Relaxed surfaces of HfCo2 (Fd-3m)

Miller indices refer to the conventional cell with roughly a = 6.9 Å. A slab's termination, or an adsorbate's site, needn't be the most stable one. Unless it was free, the lattice is the bulk crystal's, which may come from another functional.

A (100) slab (24 Co and 12 Hf atoms, net moment 26.4 μB), relaxed in r2SCAN:
36
Lattice="6.8905 0 0 0 6.8905 0 0 0 25.3357" pbc="T T F"
Hf 6.029 0.861 7.811
Co 3.482 0.088 8.502
Co 1.686 1.634 8.502
Co 6.805 3.409 8.493
Co 5.254 5.204 8.493
Hf 4.049 2.831 9.085
Hf 1.119 5.782 9.085
Co 5.203 0.035 10.093
Co 6.856 1.688 10.093
Co 1.7 3.422 10.139
Co 3.467 5.191 10.139
Hf 2.584 0.861 10.942
Hf 6.029 4.307 10.897
Co 5.145 1.744 11.8
Co 3.441 3.449 11.817
Co 1.727 5.164 11.817
Co 0.023 6.869 11.8
Hf 0.806 2.584 12.668
Hf 4.362 6.029 12.668
Co 1.727 0.004 13.519
Co 3.441 1.719 13.519
Co 5.145 3.424 13.535
Co 0.023 5.19 13.535
Hf 6.029 0.861 14.439
Hf 2.584 4.307 14.393
Co 1.7 1.745 15.197
Co 6.856 3.48 15.242
Co 5.203 5.133 15.242
Co 3.467 6.868 15.197
Hf 4.049 2.336 16.25
Hf 1.119 6.277 16.25
Co 6.805 1.759 16.843
Co 1.686 3.534 16.833
Co 3.482 5.08 16.833
Co 5.254 6.854 16.843
Hf 6.029 4.307 17.524

A (100) slab (12 Co and 6 Hf atoms, net moment 13.6 μB), relaxed in r2SCAN with the first 6 atoms held:
18
Lattice="4.8723 0 0 0 4.8723 0 0 0 24.4744" pbc="T T F"
Hf 1.218 2.436 10.945
Co 0 0 11.807
Co 2.436 0 11.807
Hf 3.654 2.436 12.668
Co 1.218 1.218 13.529
Co 1.218 3.654 13.529
Hf 3.654 0 7.658
Co 0.035 2.436 8.385
Co 2.401 2.436 8.385
Hf 1.218 0 9.265
Co 3.654 1.219 10.059
Co 3.654 3.653 10.059
Hf 3.654 0 14.435
Co 0.048 2.436 15.271
Co 2.388 2.436 15.271
Hf 1.218 0 16.17
Co 3.654 1.158 16.793
Co 3.654 3.714 16.793

A (111) slab (12 Co and 6 Hf atoms, net moment 13.3 μB), relaxed in r2SCAN with the first 6 atoms held:
18
Lattice="4.8723 0 0 -2.4362 4.2195 0 0 0 25.4428" pbc="T T F"
Co 0 1.407 11.478
Co 2.436 1.407 11.478
Co 1.218 3.516 11.478
Hf -1.218 3.516 12.97
Co 3.654 0.703 13.467
Hf 1.218 2.11 13.965
Co 1.218 0.729 7.615
Co 0.022 2.8 7.615
Co 2.414 2.8 7.615
Hf 3.654 0.703 8.813
Co 1.218 2.11 9.549
Hf -1.218 3.516 9.978
Co 2.446 0.006 15.485
Co 4.863 0.006 15.485
Co 3.654 2.099 15.485
Hf 1.218 2.11 16.896
Co -1.218 3.516 17.464
Hf 3.654 0.703 17.865

A (311) slab (40 Co and 20 Hf atoms, net moment 43.7 μB), relaxed in r2SCAN:
60
Lattice="4.8723 0 0 0 16.1596 0 0 0 25.3878" pbc="T T F"
Co 3.654 3.348 7.878
Hf 1.218 7.004 8.303
Hf 3.654 15.034 8.311
Co 3.654 5.551 8.515
Co 2.462 1.355 8.627
Co 4.846 1.355 8.627
Co 1.218 13.418 8.6
Hf 1.218 3.946 8.693
Co 0.07 9.549 8.72
Co 2.366 9.549 8.72
Hf 3.654 12.01 8.739
Co 3.654 7.686 9.519
Co 1.218 15.708 9.533
Hf 3.654 3.329 10.371
Hf 1.218 11.4 10.39
Co 1.218 1.83 10.623
Co 0.017 5.892 10.584
Co 2.419 5.892 10.584
Co 2.45 13.942 10.589
Co 4.858 13.942 10.589
Co 3.654 9.906 10.666
Hf 3.654 0.369 10.871
Hf 1.218 8.452 10.886
Co 1.218 4.039 11.609
Co 3.654 12.112 11.638
Hf 1.218 15.781 12.435
Hf 3.654 7.698 12.458
Co 0.003 2.205 12.679
Co 2.433 2.205 12.679
Co 1.218 6.243 12.694
Co 0.003 10.282 12.709
Co 2.433 10.282 12.709
Co 3.654 14.323 12.694
Hf 3.654 4.789 12.93
Hf 1.218 12.865 12.953
Co 3.654 0.375 13.749
Co 1.218 8.447 13.778
Hf 1.218 4.035 14.502
Hf 3.654 12.118 14.517
Co 3.654 2.581 14.722
Co 0.017 6.595 14.804
Co 2.419 6.595 14.804
Co 1.218 10.657 14.764
Co 2.45 14.704 14.798
Co 4.858 14.704 14.798
Hf 1.218 1.087 14.998
Hf 3.654 9.158 15.017
Co 3.654 4.801 15.869
Co 1.218 12.939 15.855
Hf 3.654 0.477 16.649
Co 0.07 2.938 16.668
Co 2.366 2.938 16.668
Hf 1.218 8.541 16.695
Co 2.462 11.132 16.761
Co 4.846 11.132 16.761
Co 1.218 15.228 16.788
Co 3.654 6.936 16.872
Hf 1.218 5.483 17.085
Hf 3.654 13.613 17.076
Co 3.654 9.139 17.51

A (110) slab (20 Co and 10 Hf atoms, net moment 20.8 μB), relaxed in r2SCAN with the first 12 atoms held:
30
Lattice="4.8723 0 0 0 6.8905 0 0 0 25.9627" pbc="T T F"
Hf 1.218 0.861 11.154
Co 0 3.445 11.154
Co 2.436 3.445 11.154
Hf 3.654 6.029 11.154
Co 3.654 1.723 12.372
Co 1.218 5.168 12.372
Co 0 0 13.59
Co 2.436 0 13.59
Hf 1.218 2.584 13.59
Hf 3.654 4.307 13.59
Co 3.654 1.723 14.808
Co 1.218 5.168 14.808
Co 3.654 1.738 7.652
Co 1.218 5.153 7.652
Hf 1.218 2.478 8.655
Hf 3.654 4.413 8.655
Co 0 0 8.789
Co 2.436 0 8.789
Co 3.654 1.77 9.949
Co 1.218 5.12 9.949
Hf 1.218 0.866 15.979
Co 0 3.445 16.043
Co 2.436 3.445 16.043
Hf 3.654 6.025 15.979
Co 3.654 1.839 17.357
Co 1.218 5.052 17.357
Co 0 0 18.17
Co 2.436 0 18.17
Hf 1.218 2.483 18.411
Hf 3.654 4.407 18.411

A (331) slab (56 Co and 28 Hf atoms, net moment 62.5 μB), relaxed in r2SCAN:
84
Lattice="4.8723 0 0 0 21.2379 0 0 0 26.0655" pbc="T T F"
Co 3.654 2.456 7.747
Hf 3.654 7.203 7.88
Hf 1.218 17.85 7.87
Co 3.654 9.925 8.382
Co 1.218 20.525 8.371
Co 2.459 4.632 8.515
Co 4.85 4.632 8.515
Co 0.019 15.223 8.575
Co 2.417 15.223 8.575
Hf 1.218 2.004 8.841
Hf 3.654 12.581 8.877
Co 1.218 6.531 9.035
Co 3.654 17.149 9.016
Hf 3.654 0.108 9.089
Hf 1.218 10.688 9.123
Co 1.218 13.546 9.743
Co 3.654 3.034 9.891
Co 2.442 8.408 9.88
Co 4.866 8.408 9.88
Co 0.003 19.033 9.855
Co 2.433 19.033 9.855
Hf 3.654 5.932 10.526
Hf 1.218 16.532 10.501
Co 3.654 10.336 10.684
Co 1.218 20.977 10.656
Hf 3.654 14.789 10.846
Hf 1.218 4.2 10.881
Co 0.006 1.657 11.437
Co 2.43 1.657 11.437
Co 0.005 12.258 11.395
Co 2.432 12.258 11.395
Co 1.218 7.015 11.495
Co 3.654 17.635 11.475
Hf 1.218 9.815 12.003
Hf 3.654 20.462 11.967
Co 3.654 3.624 12.248
Co 1.218 14.218 12.214
Hf 3.654 8.145 12.505
Hf 1.218 18.769 12.47
Co 1.218 0.279 13.033
Co 3.654 10.898 13.033
Co 0.002 16.197 13.011
Co 2.434 16.197 13.011
Co 0.002 5.6 13.055
Co 2.434 5.6 13.055
Hf 1.218 3.028 13.596
Hf 3.654 13.652 13.56
Co 3.654 18.173 13.818
Co 1.218 7.579 13.852
Hf 3.654 1.335 14.098
Hf 1.218 11.982 14.063
Co 3.654 4.162 14.59
Co 1.218 14.781 14.571
Co 0.006 20.139 14.628
Co 2.43 20.139 14.628
Co 0.005 9.539 14.67
Co 2.432 9.539 14.67
Hf 3.654 7.008 15.22
Hf 1.218 17.597 15.185
Co 1.218 0.82 15.41
Co 3.654 11.461 15.382
Hf 3.654 15.865 15.54
Hf 1.218 5.265 15.564
Co 0.003 2.764 16.21
Co 2.433 2.764 16.21
Co 2.442 13.389 16.185
Co 4.866 13.389 16.185
Co 3.654 18.763 16.175
Co 1.218 8.251 16.322
Hf 1.218 11.109 16.943
Hf 3.654 0.451 16.976
Co 3.654 4.647 17.05
Co 1.218 15.266 17.03
Hf 3.654 9.216 17.189
Hf 1.218 19.793 17.225
Co 0.019 6.573 17.49
Co 2.417 6.573 17.49
Co 2.459 17.164 17.55
Co 4.85 17.164 17.55
Co 1.218 1.272 17.695
Co 3.654 11.872 17.683
Hf 1.218 3.947 18.196
Hf 3.654 14.594 18.186
Co 3.654 19.34 18.319

A (211) slab (64 Co and 32 Hf atoms, net moment 70.7 μB), relaxed in r2SCAN:
96
Lattice="4.8723 0 0 0 23.8693 0 0 0 26.2521" pbc="T T F"
Co 0.014 2.142 7.684
Co 2.422 2.142 7.684
Hf 1.218 4.572 8.201
Co 3.654 5.938 8.231
Hf 1.218 7.618 8.175
Hf 1.218 16.223 8.235
Co 3.654 17.526 8.295
Hf 1.218 19.271 8.301
Co 1.218 11.973 8.477
Co 1.218 23.796 8.542
Co 0 9.905 8.913
Co 2.437 9.905 8.913
Co 0.043 21.714 9.025
Co 2.393 21.714 9.025
Hf 3.654 0.348 9.425
Hf 3.654 12.328 9.412
Co 3.654 7.93 9.525
Co 1.218 14.007 9.522
Co 1.218 2.029 9.644
Hf 3.654 3.439 9.615
Co 3.654 19.779 9.58
Hf 3.654 15.356 9.673
Co 0.014 5.971 10.283
Co 2.422 5.971 10.283
Co 0.01 17.881 10.322
Co 2.426 17.881 10.322
Co 1.218 3.995 11.019
Hf 1.218 8.455 11.013
Co 3.654 9.945 11.013
Hf 1.218 11.469 10.967
Co 1.218 15.913 11.02
Hf 1.218 20.403 11.047
Co 3.654 21.853 11.068
Hf 1.218 23.394 11.078
Co 2.445 1.98 11.725
Co 4.863 1.98 11.725
Co 0.001 13.911 11.682
Co 2.435 13.911 11.682
Hf 3.654 4.458 12.398
Co 1.218 5.976 12.412
Hf 3.654 7.433 12.39
Co 3.654 11.929 12.366
Hf 3.654 16.425 12.441
Co 3.654 23.859 12.407
Co 1.218 17.906 12.464
Hf 3.654 19.399 12.473
Co 0.002 9.941 13.096
Co 2.435 9.941 13.096
Co 2.438 21.885 13.156
Co 4.871 21.885 13.156
Co 3.654 1.98 13.84
Co 1.218 7.967 13.845
Hf 1.218 12.427 13.779
Co 3.654 13.919 13.788
Hf 1.218 15.4 13.811
Hf 1.218 0.524 13.862
Hf 1.218 3.498 13.854
Co 1.218 19.897 13.886
Co 0.009 5.977 14.527
Co 2.427 5.977 14.527
Co 2.437 17.914 14.571
Co 4.871 17.914 14.571
Co 3.654 3.962 15.233
Hf 3.654 8.431 15.175
Co 1.218 9.973 15.184
Hf 3.654 11.423 15.205
Co 3.654 15.913 15.232
Co 1.218 21.881 15.239
Hf 3.654 23.371 15.239
Hf 3.654 20.356 15.285
Co 2.446 13.945 15.93
Co 4.862 13.945 15.93
Co 2.45 1.985 15.969
Co 4.859 1.985 15.969
Hf 1.218 4.518 16.638
Co 3.654 5.927 16.609
Hf 1.218 16.47 16.579
Co 1.218 0.027 16.728
Co 1.218 12.046 16.673
Co 3.654 17.819 16.73
Hf 1.218 7.608 16.827
Hf 1.218 19.498 16.84
Co 2.479 10.112 17.227
Co 4.829 10.112 17.227
Co 0 21.921 17.339
Co 2.436 21.921 17.339
Co 3.654 8.029 17.71
Co 3.654 19.853 17.775
Co 1.218 2.019 18.021
Hf 3.654 12.555 17.952
Co 1.218 14.3 17.957
Hf 3.654 15.603 18.017
Hf 3.654 0.339 18.077
Hf 3.654 3.385 18.051
Co 2.45 5.815 18.568
Co 4.858 5.815 18.568

A (210) slab (56 Co and 28 Hf atoms, net moment 61 μB), relaxed in r2SCAN:
84
Lattice="8.4391 0 0 -2.813 12.5802 0 0 0 25.7853" pbc="T T F"
Co 6.357 6.349 7.644
Co 7.566 0.256 7.684
Hf 0.01 4.527 8.08
Hf 2.875 10.67 8.069
Co 5.569 10.757 8.397
Co 5.617 1.167 8.523
Co 2.829 4.628 8.487
Co 0.105 7.458 8.548
Hf 5.457 4.064 8.633
Hf -0.182 10.365 8.733
Co 7.587 2.301 9.04
Hf 4.135 6.935 9.025
Co 6.338 8.476 9.043
Hf 1.357 0.702 9.098
Co 2.007 8.527 9.149
Co 3.521 2.216 9.2
Co 1.277 12.467 9.668
Co 1.384 3.194 9.846
Co 7.012 6.231 9.786
Co 4.218 9.435 9.852
Hf 4.277 12.273 10.182
Hf 1.493 6.002 10.266
Co -0.708 4.094 10.617
Co 3.527 4.16 10.612
Co -2.085 10.378 10.592
Co 2.098 10.373 10.609
Hf 5.58 2.202 10.976
Hf -0.045 8.476 11.024
Co -0.009 1.893 11.347
Co 5.621 5.051 11.333
Co -0.011 11.327 11.317
Co 2.812 8.192 11.405
Hf 2.745 1.489 11.673
Hf 5.533 7.779 11.66
Co -0.699 5.984 12.135
Co -2.107 12.287 12.089
Co 2.092 12.261 12.08
Co 3.532 6.014 12.16
Hf 1.426 4.072 12.545
Hf 4.231 10.375 12.514
Co 7.023 0.626 12.854
Co 4.22 3.774 12.893
Co 1.416 6.922 12.931
Co -1.407 10.064 12.893
Hf 7.013 3.476 13.24
Hf 1.395 9.754 13.271
Co 4.908 1.534 13.625
Co 0.699 1.564 13.65
Co -0.706 7.841 13.696
Co 3.534 7.867 13.705
Hf 5.694 6.059 14.112
Hf 0.093 12.349 14.125
Co 0.009 5.656 14.438
Co 2.814 11.937 14.381
Co 2.818 2.497 14.452
Co 5.637 8.802 14.468
Hf 2.86 5.346 14.81
Hf 5.671 11.652 14.762
Co 4.912 3.388 15.173
Co 0.708 3.454 15.169
Co -0.728 9.751 15.193
Co 3.528 9.755 15.176
Hf 6.946 1.546 15.52
Hf 1.349 7.856 15.603
Co 7.056 4.354 15.939
Co 1.408 10.693 15.933
Co 1.428 1.317 15.999
Co 4.349 7.661 16.117
Co 4.918 5.332 16.586
Co 3.619 11.602 16.637
Co 0.852 5.247 16.746
Hf -1.357 6.847 16.687
Co -0.712 11.652 16.743
Hf 4.304 0.613 16.76
Hf 5.808 9.763 17.052
Co 8.334 0.09 17.237
Hf 2.982 3.484 17.152
Co 5.61 2.92 17.298
Co 2.822 6.381 17.263
Co 0.058 9.371 17.388
Hf -0.01 3.021 17.705
Hf 2.751 9.459 17.716
Co 2.082 1.199 18.141
Co 0.873 7.292 18.102
